Relaxed structures: ZrPd2Ga

In ZrPd2Ga, every Pd atom was replaced by Co, Rh or Ag. Each began in the structure of ZrPd2Ga, and the atoms and the lattice relaxed within its symmetry.

ZrPd2Ga (Fm-3m), unstable to distortion according to a learned potential, relaxed in PBEsol (Quantum ESPRESSO):
{"group": "Fm-3m", "cell": {"a": 6.368}, "sites": [["Ga", "4b", 0, 0, 0.5], ["Pd", "8c", 0.25, 0.25, 0.25], ["Zr", "4a", 0, 0, 0]]}

ZrPd2Ga (Fm-3m), unstable to distortion according to a learned potential, relaxed in SOGGA (VASP):
{"group": "Fm-3m", "cell": {"a": 6.35}, "sites": [["Ga", "4b", 0, 0, 0.5], ["Pd", "8c", 0.25, 0.25, 0.25], ["Zr", "4a", 0, 0, 0]]}

ZrCo2Ga (Fm-3m), spin-polarized, relaxed in PBEsol (Quantum ESPRESSO):
{"group": "Fm-3m", "cell": {"a": 5.972}, "sites": [["Co", "8c", 0.25, 0.25, 0.25], ["Ga", "4b", 0, 0, 0.5], ["Zr", "4a", 0, 0, 0]]}

ZrCo2Ga (Fm-3m), spin-polarized, relaxed in SOGGA (VASP):
{"group": "Fm-3m", "cell": {"a": 5.962}, "sites": [["Co", "8c", 0.25, 0.25, 0.25], ["Ga", "4b", 0, 0, 0.5], ["Zr", "4a", 0, 0, 0]]}

ZrRh2Ga (Fm-3m), unstable to distortion according to a learned potential, relaxed in PBEsol (Quantum ESPRESSO):
{"group": "Fm-3m", "cell": {"a": 6.254}, "sites": [["Ga", "4b", 0, 0, 0.5], ["Rh", "8c", 0.25, 0.25, 0.25], ["Zr", "4a", 0, 0, 0]]}

ZrRh2Ga (Fm-3m), unstable to distortion according to a learned potential, relaxed in SOGGA (VASP):
{"group": "Fm-3m", "cell": {"a": 6.238}, "sites": [["Ga", "4b", 0, 0, 0.5], ["Rh", "8c", 0.25, 0.25, 0.25], ["Zr", "4a", 0, 0, 0]]}

ZrRh2Ga (Fm-3m), unstable to distortion according to a learned potential, relaxed in r2SCAN (VASP):
{"group": "Fm-3m", "cell": {"a": 6.293}, "sites": [["Ga", "4b", 0, 0, 0.5], ["Rh", "8c", 0.25, 0.25, 0.25], ["Zr", "4a", 0, 0, 0]]}

ZrAg2Ga (Fm-3m), unstable to distortion according to a learned potential, relaxed in SOGGA (VASP):
{"group": "Fm-3m", "cell": {"a": 6.513}, "sites": [["Ag", "8c", 0.25, 0.25, 0.25], ["Ga", "4b", 0, 0, 0.5], ["Zr", "4a", 0, 0, 0]]}

ZrAg2Ga (Fm-3m), unstable to distortion according to a learned potential, relaxed in r2SCAN (VASP):
{"group": "Fm-3m", "cell": {"a": 6.589}, "sites": [["Ag", "8c", 0.25, 0.25, 0.25], ["Ga", "4b", 0, 0, 0.5], ["Zr", "4a", 0, 0, 0]]}

ZrCo2Ga (Fm-3m), held on the lattice of ZrPd2Ga, spin-polarized, relaxed in PBEsol (Quantum ESPRESSO):
{"group": "Fm-3m", "cell": {"a": 6.368}, "sites": [["Co", "8c", 0.25, 0.25, 0.25], ["Ga", "4b", 0, 0, 0.5], ["Zr", "4a", 0, 0, 0]]}

ZrCo2Ga (Fm-3m), held on the lattice of ZrPd2Ga, spin-polarized, relaxed in SOGGA (VASP):
{"group": "Fm-3m", "cell": {"a": 6.35}, "sites": [["Co", "8c", 0.25, 0.25, 0.25], ["Ga", "4b", 0, 0, 0.5], ["Zr", "4a", 0, 0, 0]]}

ZrCo2Ga (Fm-3m), held on the lattice of ZrPd2Ga, spin-polarized, relaxed in r2SCAN (VASP) (doubtful):
{"group": "Fm-3m", "cell": {"a": 6.415}, "sites": [["Co", "8c", 0.25, 0.25, 0.25], ["Ga", "4b", 0, 0, 0.5], ["Zr", "4a", 0, 0, 0]]}
